Relaxed structures from a DFT study of interstitial H in amorphous In-Zn oxide (In:Zn = 2:1)

They can include metastable forms and reference structures, such as a clean host or a free molecule. Learned potentials proposed many of the starting structures, and made any amorphous part.

A periodic cell (HIn48O96Zn24, charge +1), relaxed in r2SCAN:
169
Lattice="13.0123 0 0 0 13.0123 0 0 0 13.0123" pbc="T T T"
O 3.723 1.412 0.556
In 2.94 12.383 0.627
O 10.768 6.487 0.664
In 9.208 2.807 0.905
Zn 5.789 4.928 0.886
In 4.202 9.389 0.934
Zn 7.307 0.292 1.006
O 0.887 5.681 1.036
O 2.712 7.965 0.957
O 7.687 11.094 1.04
O 7.204 6.31 1.156
Zn 9.649 10.98 1.208
Zn 1.202 9.341 1.426
O 0.191 12.145 1.423
In 12.137 1.031 1.543
O 0.898 2.337 1.49
O 4.025 5.571 1.619
In 7.416 8.669 1.579
O 11.178 2.938 1.653
O 2.735 10.626 1.836
In 12.926 4.171 2.124
O 10.416 12.663 2.108
O 5.651 12.728 2.171
O 8.167 1.431 2.311
O 5.643 3.216 2.272
O 10.79 9.78 2.271
In 11.165 7.504 2.397
In 4.568 1.403 2.544
O 8.671 4.062 2.545
In 2.199 6.781 2.642
O 0.347 7.981 2.577
O 5.504 9.244 2.592
O 2.756 0.256 2.708
Zn 6.461 11.188 2.803
O 8.902 7.801 2.862
In 12.009 11.458 2.98
In 8.001 5.932 3.137
Zn 7.272 2.814 3.313
O 11.495 5.426 3.328
Zn 10.463 3.783 3.427
In 4.41 4.497 3.419
Zn 9.419 0.586 3.567
O 12.526 0.646 3.701
In 1.46 1.574 3.77
O 7.722 10.202 3.759
In 2.589 11.527 3.805
O 0.476 3.387 3.977
O 6.144 5.539 4.034
O 0.761 10.572 3.964
O 2.642 5.357 4.088
In 9.692 9.513 4.121
O 3.752 2.496 4.226
O 2.713 8.047 4.343
Zn 4.602 8.811 4.268
O 11.231 8.078 4.472
O 10.121 2.294 4.601
In 0.459 8.433 4.634
O 4.153 10.68 4.832
O 11.224 11.01 4.861
O 8.83 5.658 5.081
H 4.819 11.37 5.101
O 8.732 12.649 5.107
O 6.951 2.546 5.178
Zn 0.941 4.692 5.207
O 1.735 0.033 5.33
Zn 11.796 1.55 5.366
In 10.998 6.268 5.514
Zn 7.382 10.902 5.54
O 0.152 6.539 5.656
O 5.17 7.617 5.787
In 0.109 11.528 5.802
O 5.973 12.345 5.832
In 3.321 6.487 5.862
In 4.928 2.647 5.987
In 8.997 3.649 5.995
In 6.61 5.866 6.048
O 9.061 9.841 6.076
In 7.499 0.742 6.412
O 10.923 4.41 6.411
O 4.701 4.727 6.405
O 0.539 9.445 6.428
In 10.047 11.754 6.528
O 0.138 2.381 6.613
O 1.987 5.066 6.744
O 11.796 12.983 6.747
In 1.454 0.872 7.309
O 8.829 2.107 7.351
O 7.608 4.574 7.358
O 6.823 10.166 7.42
O 3.219 2.077 7.514
Zn 0.901 6.574 7.536
O 10.79 7.439 7.451
Zn 5.335 11.619 7.45
O 5.911 1.756 7.603
O 7.406 7.293 7.553
O 2.715 7.616 7.626
In 5.53 8.569 7.633
Zn 12.042 8.958 7.558
In 9.054 8.588 7.67
O 1.133 11.655 7.685
Zn 3.142 4.035 7.8
In 12.05 3.581 7.875
In 2.08 9.694 7.888
O 4.13 10.21 7.966
O 11.05 10.517 7.997
O 8.592 12.481 7.951
Zn 7.17 2.998 8.474
O 0.009 5.216 8.722
In 12.217 12.024 8.792
Zn 9.483 1.22 8.9
O 0.215 8.05 8.859
In 4.474 1.067 9.009
In 7.792 5.866 9.114
O 0.466 0.762 9.208
In 7.655 11.023 9.186
O 5.206 7.418 9.271
O 5.872 12.416 9.288
O 10.976 2.872 9.526
O 3.051 4.978 9.468
O 9.806 5.579 9.508
In 11.557 6.678 9.486
O 3.205 12.5 9.469
O 8.843 9.309 9.595
In 3.191 7.147 9.725
O 6.501 4.353 9.832
O 10.744 0.139 9.917
O 7.95 1.968 10.022
O 2.567 9.288 10.012
In 4.139 10.787 10.163
Zn 1.598 12.642 10.385
O 6.045 9.938 10.466
O 0.182 11.142 10.469
In 12.204 1.618 10.648
O 4.36 2.259 10.636
In 1.117 4.759 10.562
Zn 7.023 0.472 10.682
Zn 10.438 4.279 10.805
In 4.624 4.366 10.85
In 0.577 8.89 10.85
O 7.726 6.731 11.035
O 11.548 8.129 11.04
O 8.124 11.778 11.092
O 0.695 2.842 11.204
O 12.111 5.274 11.21
O 1.581 6.825 11.198
In 6.051 7.868 11.17
Zn 7.561 3.433 11.304
In 9.887 9.295 11.392
O 4.469 6.463 11.599
In 9.813 12.85 11.793
O 2.779 4.197 12.105
O 1.587 0.115 12.246
O 9.108 4.232 12.275
In 6.441 11.028 12.307
O 6.135 0.158 12.374
Zn 5.173 1.837 12.37
O 4.164 11.013 12.429
O 10.602 10.998 12.428
O 11.726 0.632 12.452
O 5.977 3.645 12.47
In 12.732 11.601 12.499
O 8.656 1.258 12.689
In 2.006 2.301 12.703
Zn 12.416 6.257 12.781
In 8.852 6.373 12.772
O 0.482 9.671 12.757
In 2.83 6.121 12.897
O 8.809 8.525 12.963
O 6.002 8.944 12.985

A periodic cell (HIn48O96Zn24, charge +1), relaxed in HSE06:
169
Lattice="13.0123 0 0 0 13.0123 0 0 0 13.0123" pbc="T T T"
O 3.708 1.41 0.558
In 2.953 12.382 0.613
O 10.758 6.524 0.664
In 9.212 2.813 0.9
Zn 5.789 4.924 0.877
In 4.204 9.39 0.942
Zn 7.314 0.309 1.007
O 2.729 7.953 0.965
O 7.675 11.059 1.033
O 0.895 5.652 1.064
O 7.208 6.31 1.154
Zn 9.65 10.978 1.209
Zn 1.206 9.324 1.405
O 0.143 12.129 1.422
In 12.107 1.015 1.526
O 0.868 2.317 1.479
O 11.173 2.93 1.647
O 4.021 5.565 1.619
In 7.412 8.661 1.551
O 2.733 10.636 1.822
In 12.928 4.144 2.143
O 10.406 12.656 2.118
O 5.686 12.765 2.198
O 8.185 1.456 2.305
O 5.64 3.218 2.266
O 10.779 9.775 2.289
In 11.159 7.501 2.407
In 4.567 1.408 2.542
O 8.663 4.084 2.521
In 2.205 6.78 2.643
O 0.353 7.977 2.584
O 5.51 9.244 2.585
O 2.759 0.258 2.713
Zn 6.464 11.181 2.792
O 8.875 7.806 2.857
In 11.989 11.458 2.992
In 7.992 5.939 3.141
Zn 7.273 2.826 3.307
O 11.516 5.414 3.316
Zn 10.438 3.8 3.411
In 4.421 4.498 3.411
Zn 9.414 0.602 3.573
O 12.499 0.657 3.682
In 1.427 1.54 3.743
O 7.734 10.225 3.777
In 2.572 11.528 3.791
O 0.542 3.381 3.967
O 0.755 10.581 3.972
O 2.676 5.379 4.089
O 6.15 5.53 4.051
In 9.681 9.507 4.126
O 3.806 2.506 4.225
O 2.711 8.042 4.343
Zn 4.595 8.821 4.271
O 11.217 8.062 4.464
O 10.121 2.325 4.612
In 0.457 8.429 4.632
O 4.154 10.709 4.794
O 11.229 10.999 4.867
O 8.842 5.643 5.067
H 4.815 11.387 5.087
O 8.756 12.67 5.13
O 6.962 2.544 5.177
Zn 0.963 4.707 5.194
O 1.702 0.04 5.32
Zn 11.786 1.545 5.371
In 10.991 6.272 5.526
Zn 7.4 10.908 5.557
O 0.141 6.54 5.651
O 5.167 7.615 5.801
In 0.108 11.511 5.814
O 5.989 12.331 5.842
In 3.327 6.492 5.867
In 4.951 2.661 5.978
In 9 3.649 6.008
In 6.604 5.855 6.061
O 9.076 9.835 6.088
In 7.498 0.741 6.413
O 10.904 4.434 6.444
O 4.708 4.723 6.417
O 0.547 9.434 6.424
In 10.058 11.75 6.532
O 0.104 2.391 6.637
O 1.999 5.077 6.738
O 11.809 12.974 6.736
In 1.426 0.887 7.289
O 8.812 2.107 7.353
O 7.615 4.578 7.358
O 6.832 10.139 7.441
O 3.198 2.059 7.523
Zn 0.898 6.569 7.534
O 10.77 7.451 7.455
Zn 5.35 11.603 7.458
O 5.893 1.758 7.59
O 7.397 7.276 7.572
O 2.71 7.613 7.629
In 5.527 8.563 7.64
Zn 12.038 8.957 7.56
In 9.03 8.583 7.672
O 1.147 11.651 7.678
Zn 3.135 4.027 7.798
In 12.038 3.602 7.887
In 2.085 9.689 7.882
O 8.596 12.471 7.944
O 4.128 10.199 7.961
O 11.086 10.541 7.982
Zn 7.155 2.995 8.475
O 0.01 5.215 8.737
In 12.232 12.029 8.793
Zn 9.466 1.216 8.901
O 0.212 8.043 8.859
In 4.461 1.054 8.994
In 7.813 5.855 9.121
O 0.477 0.752 9.204
In 7.658 11.031 9.187
O 5.172 7.468 9.296
O 5.887 12.428 9.262
O 11.003 2.881 9.542
O 3.048 4.971 9.473
O 9.818 5.598 9.529
In 11.565 6.686 9.493
O 3.237 12.482 9.525
O 8.861 9.338 9.581
In 3.178 7.139 9.724
O 6.505 4.369 9.826
O 10.752 0.148 9.907
O 7.944 1.972 10.028
O 2.553 9.289 10.001
In 4.138 10.754 10.165
Zn 1.602 12.631 10.389
O 6.041 9.949 10.486
O 0.173 11.151 10.475
In 12.219 1.61 10.637
O 4.406 2.262 10.601
In 1.121 4.759 10.572
Zn 7.013 0.467 10.673
Zn 10.457 4.291 10.814
In 4.624 4.36 10.843
In 0.569 8.893 10.839
O 7.72 6.738 11.03
O 11.538 8.169 10.992
O 8.12 11.787 11.088
O 0.697 2.84 11.201
O 12.13 5.292 11.224
O 1.601 6.821 11.198
In 6.043 7.861 11.178
Zn 7.553 3.441 11.302
In 9.879 9.297 11.385
O 4.475 6.442 11.601
In 9.818 12.851 11.772
O 2.773 4.184 12.108
O 1.593 0.109 12.257
O 9.108 4.24 12.278
In 6.439 11.036 12.308
O 6.143 0.164 12.378
O 11.732 0.622 12.432
Zn 5.15 1.832 12.358
O 4.174 11.009 12.445
O 10.586 11 12.418
O 5.965 3.644 12.457
In 12.721 11.589 12.499
O 8.692 1.248 12.7
In 1.984 2.297 12.715
O 0.484 9.668 12.739
Zn 12.415 6.205 12.833
In 8.842 6.375 12.77
In 2.842 6.108 12.897
O 8.798 8.518 12.938
O 5.986 8.936 12.98

A periodic cell (HIn48O96Zn24, charge +1), relaxed in r2SCAN:
169
Lattice="13.0123 0 0 0 13.0123 0 0 0 13.0123" pbc="T T T"
O 8.873 8.601 0.012
O 3.694 1.353 0.573
O 10.782 6.493 0.652
In 2.741 12.338 0.678
In 4.192 9.393 0.837
In 9.223 2.839 0.921
O 2.736 7.93 0.938
Zn 7.78 0.1 1.042
Zn 5.771 4.924 0.979
O 7.764 11.11 0.951
O 0.918 5.605 1.054
O 7.213 6.289 1.143
Zn 9.716 10.849 1.136
H 5.62 12.632 1.302
Zn 1.209 9.274 1.412
O 0.243 12.116 1.376
In 12.157 1.004 1.536
O 0.908 2.306 1.458
In 7.435 8.842 1.61
O 11.191 2.902 1.679
O 3.999 5.515 1.686
O 2.733 10.559 1.852
O 10.429 12.624 2.113
In 12.961 4.103 2.17
O 10.858 9.746 2.265
O 5.457 12.603 2.272
O 8.194 1.401 2.352
O 5.612 3.178 2.39
In 11.188 7.472 2.395
O 5.443 9.126 2.543
In 4.441 1.436 2.553
O 8.672 4.038 2.578
In 2.241 6.722 2.627
O 0.369 7.923 2.562
O 2.708 0.181 2.746
O 8.907 7.831 2.847
In 12.049 11.44 2.963
In 8.021 5.948 3.116
Zn 5.951 10.985 3.222
O 11.508 5.378 3.325
Zn 7.283 2.769 3.357
Zn 10.469 3.729 3.464
Zn 9.424 0.534 3.624
In 4.434 4.473 3.604
O 7.692 10.242 3.641
O 12.565 0.573 3.719
In 1.485 1.508 3.888
In 2.669 11.432 3.859
O 0.44 3.301 4.029
O 6.159 5.635 4.002
O 0.778 10.554 3.967
O 2.596 5.322 4.106
In 9.71 9.494 4.094
O 3.631 2.445 4.239
Zn 4.551 8.714 4.26
O 2.693 7.999 4.35
O 11.239 8.048 4.466
O 10.134 2.217 4.627
In 0.463 8.383 4.615
O 4.456 10.701 4.639
O 11.168 11.03 4.831
O 8.865 5.641 5.058
O 7.025 2.621 5.239
Zn 0.946 4.646 5.213
O 8.559 12.601 5.153
Zn 11.819 1.521 5.387
O 1.795 12.942 5.397
In 11.003 6.224 5.506
Zn 7.475 10.849 5.462
O 0.151 6.495 5.654
O 5.479 0.173 5.843
O 5.144 7.589 5.817
In 0.081 11.514 5.786
In 3.302 6.442 5.882
In 4.902 2.299 5.984
In 8.966 3.653 6.006
In 6.576 5.856 6.037
O 9.049 9.803 6.053
O 4.687 4.596 6.182
O 10.938 4.352 6.397
O 0.515 9.417 6.385
In 7.441 0.795 6.525
Zn 4.837 11.526 6.485
In 9.997 11.754 6.536
O 0.184 2.27 6.652
O 11.738 12.939 6.746
O 1.981 5.008 6.765
O 6.578 10.514 7.143
In 1.547 0.772 7.396
O 8.829 2.163 7.416
O 7.624 4.686 7.396
O 3.257 2.036 7.53
Zn 0.897 6.53 7.53
O 7.431 7.433 7.511
O 10.823 7.409 7.45
Zn 12.063 8.941 7.55
O 2.692 7.566 7.619
In 5.574 8.693 7.575
Zn 3.23 3.994 7.735
In 9.163 8.63 7.707
O 4.035 10.269 7.746
O 1.047 11.586 7.694
O 5.97 1.934 7.797
In 12.087 3.528 7.856
In 2.019 9.627 7.889
O 10.991 10.462 7.983
O 8.546 12.536 7.951
Zn 7.233 3.127 8.571
O 13.007 5.198 8.715
O 0.266 8.062 8.834
In 12.178 11.99 8.782
Zn 9.492 1.32 8.969
In 4.551 1.077 9.058
In 7.8 6 9.103
In 7.437 11.179 9.102
O 0.443 0.72 9.217
O 5.24 7.475 9.19
O 3.129 12.569 9.258
O 3.117 4.949 9.426
O 11.008 2.88 9.544
O 9.794 5.585 9.515
In 11.559 6.666 9.484
O 8.674 9.466 9.51
In 3.239 7.141 9.691
O 5.833 12.531 9.722
O 10.746 0.149 9.881
O 6.548 4.491 9.919
O 2.62 9.319 9.975
In 4.142 10.901 10
O 7.985 2.05 10.141
O 5.979 9.954 10.365
O 0.187 11.111 10.441
Zn 1.611 12.595 10.355
In 1.151 4.772 10.521
In 12.236 1.609 10.657
O 4.379 2.231 10.734
Zn 10.439 4.291 10.805
In 0.578 8.873 10.823
Zn 7.08 0.582 10.924
In 4.64 4.343 10.865
O 11.464 8.251 10.86
O 7.839 6.949 10.999
In 6.043 7.912 11.12
O 8.114 11.806 11.072
O 0.718 2.863 11.178
O 12.131 5.302 11.204
O 1.629 6.825 11.155
In 9.751 9.308 11.288
Zn 7.565 3.551 11.369
O 4.497 6.487 11.565
In 9.86 12.799 11.738
O 2.799 4.205 12.089
O 1.579 0.127 12.184
In 6.417 11.068 12.235
O 9.137 4.287 12.309
O 11.759 0.587 12.436
O 10.622 10.948 12.359
O 4.147 11.079 12.428
Zn 5.208 1.822 12.46
O 5.974 3.652 12.541
In 12.723 11.555 12.46
O 6.237 0.178 12.726
O 8.806 1.233 12.716
In 2.029 2.301 12.671
O 0.533 9.649 12.731
In 8.848 6.445 12.794
In 2.872 6.111 12.886
Zn 12.436 6.083 12.869
O 6.038 9.008 12.934

A periodic cell (HIn48O96Zn24, charge +1), relaxed in HSE06:
169
Lattice="13.0123 0 0 0 13.0123 0 0 0 13.0123" pbc="T T T"
O 3.69 1.369 0.572
O 10.77 6.528 0.658
In 2.811 12.338 0.651
In 9.223 2.839 0.917
O 2.749 7.921 0.946
In 4.198 9.387 0.853
Zn 7.791 0.113 1.015
Zn 5.77 4.935 0.968
O 7.751 11.1 0.956
O 0.915 5.595 1.073
Zn 9.717 10.871 1.144
O 7.218 6.293 1.155
H 5.637 12.649 1.305
O 0.875 2.298 1.442
Zn 1.213 9.267 1.393
O 0.175 12.101 1.386
In 12.131 0.991 1.522
In 7.434 8.834 1.592
O 11.182 2.894 1.673
O 3.995 5.515 1.684
O 2.728 10.571 1.832
O 10.409 12.626 2.126
In 12.951 4.087 2.172
O 8.187 1.412 2.341
O 10.833 9.747 2.286
O 5.443 12.612 2.264
O 5.601 3.174 2.383
In 11.184 7.474 2.407
In 4.436 1.44 2.548
O 8.656 4.051 2.55
O 5.452 9.13 2.543
In 2.231 6.717 2.625
O 0.368 7.929 2.57
O 2.705 0.185 2.73
O 8.876 7.837 2.852
In 12.02 11.447 2.982
In 8.011 5.95 3.128
Zn 5.957 10.988 3.216
O 11.527 5.371 3.309
Zn 7.278 2.78 3.352
Zn 10.44 3.753 3.446
Zn 9.405 0.555 3.63
In 4.434 4.467 3.587
O 12.542 0.591 3.701
O 7.69 10.258 3.673
In 2.648 11.437 3.83
In 1.463 1.488 3.853
O 0.495 3.302 4.008
O 6.166 5.597 4.029
O 0.771 10.565 3.976
O 2.626 5.336 4.105
In 9.696 9.488 4.102
O 3.662 2.44 4.237
O 2.682 7.99 4.346
Zn 4.534 8.722 4.261
O 11.226 8.036 4.461
O 10.126 2.248 4.632
In 0.457 8.384 4.616
O 4.424 10.711 4.618
O 11.174 11.017 4.844
O 8.904 5.609 5.028
O 7.023 2.611 5.24
Zn 0.962 4.652 5.202
O 8.584 12.613 5.178
Zn 11.81 1.524 5.384
O 1.764 12.963 5.379
In 11.003 6.222 5.509
Zn 7.505 10.864 5.493
O 0.143 6.499 5.648
O 5.133 7.573 5.824
In 0.085 11.503 5.794
O 5.507 0.157 5.858
In 3.292 6.444 5.883
In 4.909 2.274 5.977
In 8.97 3.651 6.012
In 6.53 5.814 6.061
O 9.073 9.794 6.07
O 4.678 4.588 6.215
O 10.923 4.375 6.431
O 0.52 9.411 6.386
In 7.45 0.794 6.536
Zn 4.848 11.502 6.467
In 10.016 11.753 6.549
O 0.146 2.297 6.671
O 11.758 12.936 6.732
O 1.984 5.013 6.761
O 6.584 10.478 7.158
In 1.508 0.804 7.363
O 8.818 2.166 7.418
O 7.633 4.689 7.39
O 3.246 2.012 7.526
Zn 0.892 6.526 7.528
O 7.416 7.411 7.539
O 10.811 7.42 7.458
O 2.681 7.562 7.621
In 5.57 8.675 7.57
Zn 12.055 8.947 7.554
Zn 3.235 3.989 7.728
In 9.137 8.607 7.706
O 4.036 10.251 7.735
O 1.069 11.593 7.682
O 5.953 1.929 7.789
In 12.073 3.558 7.873
In 2.023 9.625 7.881
O 8.547 12.519 7.942
O 11.028 10.495 7.981
Zn 7.212 3.121 8.566
O 13.009 5.204 8.733
O 0.257 8.063 8.841
In 12.204 12.001 8.78
In 4.547 1.056 9.048
Zn 9.494 1.347 8.98
In 7.82 5.981 9.113
In 7.456 11.171 9.104
O 0.463 0.716 9.212
O 5.202 7.528 9.213
O 3.164 12.54 9.325
O 3.112 4.945 9.432
O 9.808 5.61 9.537
In 11.571 6.677 9.495
O 8.71 9.472 9.505
O 11.028 2.889 9.561
In 3.225 7.136 9.69
O 5.856 12.52 9.677
O 10.76 0.162 9.866
O 6.542 4.497 9.903
O 2.612 9.324 9.96
In 4.171 10.867 9.964
O 7.98 2.054 10.148
O 5.995 9.959 10.391
Zn 1.617 12.59 10.367
In 1.157 4.772 10.535
O 0.181 11.123 10.45
In 12.253 1.605 10.645
O 4.431 2.236 10.701
Zn 10.459 4.309 10.822
In 0.579 8.887 10.811
Zn 7.074 0.564 10.894
In 4.636 4.34 10.858
O 11.471 8.26 10.857
O 7.807 6.916 11.008
In 6.035 7.904 11.129
O 8.12 11.808 11.073
O 0.73 2.856 11.168
O 12.15 5.314 11.219
O 1.643 6.822 11.155
In 9.768 9.311 11.292
Zn 7.557 3.563 11.361
O 4.495 6.473 11.564
In 9.874 12.798 11.711
O 2.793 4.196 12.095
O 1.596 0.113 12.211
In 6.425 11.066 12.244
O 9.133 4.291 12.315
O 11.773 0.58 12.413
O 10.616 10.955 12.358
Zn 5.202 1.833 12.454
O 5.966 3.668 12.528
O 4.184 11.072 12.465
In 12.724 11.548 12.468
O 6.245 0.186 12.709
O 8.854 1.224 12.721
In 2.006 2.298 12.685
O 0.527 9.643 12.715
In 8.835 6.446 12.8
In 2.878 6.103 12.886
Zn 12.427 6.097 12.889
O 6.029 8.995 12.937
O 8.853 8.592 12.994

A periodic cell (HIn48O96Zn24, charge -1), relaxed in r2SCAN:
169
Lattice="13.0123 0 0 0 13.0123 0 0 0 13.0123" pbc="T T T"
O 8.925 8.623 0.021
O 6.117 9.156 0.042
O 8.101 11.692 0.481
O 3.641 1.353 0.624
Zn 5.719 5.375 0.573
O 10.849 6.494 0.657
In 2.696 12.34 0.685
In 9.27 2.889 0.938
O 2.834 7.966 0.96
In 4.28 9.491 0.993
Zn 7.306 0.359 1.084
O 0.967 5.611 1.059
O 7.269 6.429 1.155
Zn 9.633 10.834 1.293
Zn 1.25 9.241 1.374
O 0.311 12.139 1.37
O 0.928 2.322 1.471
In 12.188 1.019 1.594
O 4.031 5.532 1.635
In 7.495 8.627 1.626
O 11.231 2.937 1.709
O 2.727 10.561 1.908
In 13.005 4.112 2.192
O 11.011 9.691 2.22
O 5.748 12.574 2.197
O 10.521 12.632 2.166
O 8.283 1.439 2.311
O 5.662 2.947 2.391
In 11.265 7.442 2.416
In 4.569 1.195 2.6
O 8.708 4.047 2.605
In 2.324 6.707 2.635
O 0.446 7.894 2.568
O 5.52 9.204 2.715
O 2.74 0.129 2.791
O 8.22 10.274 2.81
O 9.028 7.677 2.91
In 12.101 11.409 2.935
Zn 6.473 11.097 3.085
In 8.007 5.89 3.166
Zn 7.326 2.731 3.376
In 4.482 4.355 3.365
O 11.555 5.375 3.351
Zn 10.506 3.734 3.487
Zn 9.437 0.506 3.581
O 12.63 0.587 3.745
In 1.558 1.523 3.924
In 2.629 11.422 3.925
O 0.486 3.31 4.048
O 6.145 5.515 4.037
In 9.792 9.465 4.025
O 0.736 10.543 3.994
O 2.712 5.24 4.074
O 3.663 2.391 4.227
O 2.718 7.918 4.354
Zn 4.525 8.854 4.383
O 11.313 8.052 4.497
O 10.153 2.211 4.621
In 0.525 8.376 4.626
H 6.024 10.831 4.662
O 11.148 11.043 4.812
O 8.858 5.617 5.111
O 8.487 12.581 5.078
Zn 0.998 4.65 5.223
O 7.031 2.617 5.262
O 3.777 10.446 5.257
Zn 11.838 1.527 5.384
In 11.006 6.235 5.533
Zn 7.365 10.893 5.498
O 1.75 12.981 5.454
O 0.167 6.476 5.651
In 3.386 6.39 5.841
In 0.04 11.54 5.796
O 5.42 0.174 5.936
O 5.195 7.572 5.859
O 8.908 9.779 5.889
In 4.874 2.328 5.993
In 9 3.624 6.034
In 6.591 5.811 6.083
O 10.956 4.362 6.432
O 4.734 4.61 6.387
O 0.511 9.426 6.4
In 7.409 0.803 6.53
In 9.942 11.762 6.45
Zn 4.807 11.511 6.572
O 0.161 2.274 6.676
O 2.029 5.037 6.771
O 11.668 12.945 6.751
O 6.61 10.399 7.258
O 8.895 2.083 7.376
O 7.705 4.69 7.439
O 10.765 7.447 7.433
In 1.504 0.779 7.452
Zn 0.906 6.527 7.504
O 2.7 7.643 7.527
O 3.2 2.085 7.551
O 7.402 7.421 7.601
Zn 12.066 8.935 7.555
In 5.54 8.639 7.664
In 9.109 8.705 7.651
O 0.96 11.61 7.72
O 5.931 1.982 7.805
Zn 3.284 4.048 7.788
In 2.107 9.757 7.757
In 12.07 3.498 7.907
O 10.921 10.443 7.9
O 8.502 12.483 7.869
O 4.114 10.291 7.966
Zn 7.182 3.184 8.561
O 0.022 5.167 8.718
O 0.231 7.974 8.834
In 12.023 12.025 8.801
Zn 9.46 1.276 9.001
In 4.474 1.122 9.053
In 7.39 11.155 9.087
O 0.311 0.741 9.235
In 7.838 6.016 9.173
O 3.03 12.62 9.264
O 5.122 7.515 9.36
O 3.13 5.053 9.456
In 11.577 6.684 9.482
O 8.673 9.46 9.51
O 10.983 2.888 9.593
O 9.824 5.624 9.578
In 3.086 7.253 9.584
O 5.726 12.525 9.587
O 2.498 9.39 9.921
O 10.635 0.125 10.024
O 7.938 2.095 10.014
O 6.582 4.523 9.958
In 4.103 10.964 10.076
Zn 1.499 12.595 10.344
O 0.067 11.14 10.441
In 1.16 4.751 10.532
O 5.952 10.004 10.48
Zn 6.983 0.637 10.721
O 4.307 2.312 10.716
In 12.127 1.571 10.754
Zn 10.464 4.306 10.844
In 0.524 8.961 10.786
In 4.674 4.399 10.853
O 11.457 8.291 10.851
O 8.05 11.927 10.896
O 7.825 7.017 11.034
O 0.645 2.852 11.212
O 12.17 5.341 11.205
O 1.682 6.863 11.159
In 6.041 7.997 11.225
In 9.757 9.383 11.288
Zn 7.612 3.417 11.444
O 4.785 6.384 11.94
In 9.614 12.796 12.014
O 2.763 4.241 12.065
O 1.533 0.14 12.171
O 9.154 4.379 12.322
In 6.419 11.239 12.263
O 10.602 10.964 12.389
O 4.109 11.099 12.449
O 6.155 0.359 12.455
O 11.642 0.597 12.547
O 8.709 1.574 12.529
Zn 5.109 1.956 12.514
O 5.98 3.726 12.548
In 12.638 11.577 12.488
In 2.017 2.3 12.661
O 0.564 9.698 12.717
In 8.941 6.488 12.754
Zn 12.492 6.088 12.878
In 2.859 6.16 12.861
